Relaxed structures: Fr3TeSe

In Fr3TeSe, a fraction x of the Se atoms was replaced by S. Every composition used one cell of 10 atoms with 2 of these sites, and the atoms and the lattice relaxed.

Fr3TeSe (P-6), relaxed in r2SCAN+rVV10:
{"group": "P-6", "cell": {"a": 9.732, "c": 6.002}, "sites": [["Fr", "3j", 0.038, 0.6162, 0], ["Fr", "3k", 0.2791, 0.0334, 0.5], ["Se", "2i", "2/3", "1/3", 0.2994], ["Te", "1a", 0, 0, 0], ["Te", "1d", "1/3", "2/3", 0.5]]}

Fr6Te2SeS (P3), relaxed in PBEsol:
{"group": "P3", "cell": {"a": 9.618, "c": 5.905}, "sites": [["Fr", "3d", 0.0853, 0.3831, 0.5069], ["Fr", "3d", 0.3645, 0.2789, 0.9928], ["S", "1a", 0, 0, 0.6929], ["Se", "1a", 0, 0, 0.3085], ["Te", "1b", "1/3", "2/3", 0.0074], ["Te", "1c", "2/3", "1/3", 0.4924]]}

Fr6Te2SeS (P3), relaxed in r2SCAN+rVV10:
{"group": "P3", "cell": {"a": 9.656, "c": 5.987}, "sites": [["Fr", "3d", 0.0883, 0.3853, 0.5079], ["Fr", "3d", 0.3649, 0.276, 0.9918], ["S", "1a", 0, 0, 0.6906], ["Se", "1a", 0, 0, 0.3109], ["Te", "1b", "1/3", "2/3", 0.0086], ["Te", "1c", "2/3", "1/3", 0.491]]}

Fr3TeS (P-6), relaxed in PBEsol:
{"group": "P-6", "cell": {"a": 9.51, "c": 5.939}, "sites": [["Fr", "3j", 0.0245, 0.6039, 0], ["Fr", "3k", 0.2849, 0.0391, 0.5], ["S", "2i", "2/3", "1/3", 0.3215], ["Te", "1a", 0, 0, 0], ["Te", "1d", "1/3", "2/3", 0.5]]}

Fr3TeS (P-6), relaxed in r2SCAN+rVV10:
{"group": "P-6", "cell": {"a": 9.546, "c": 6.015}, "sites": [["Fr", "3j", 0.0251, 0.6003, 0], ["Fr", "3k", 0.2824, 0.0401, 0.5], ["S", "2i", "2/3", "1/3", 0.3234], ["Te", "1a", 0, 0, 0], ["Te", "1d", "1/3", "2/3", 0.5]]}
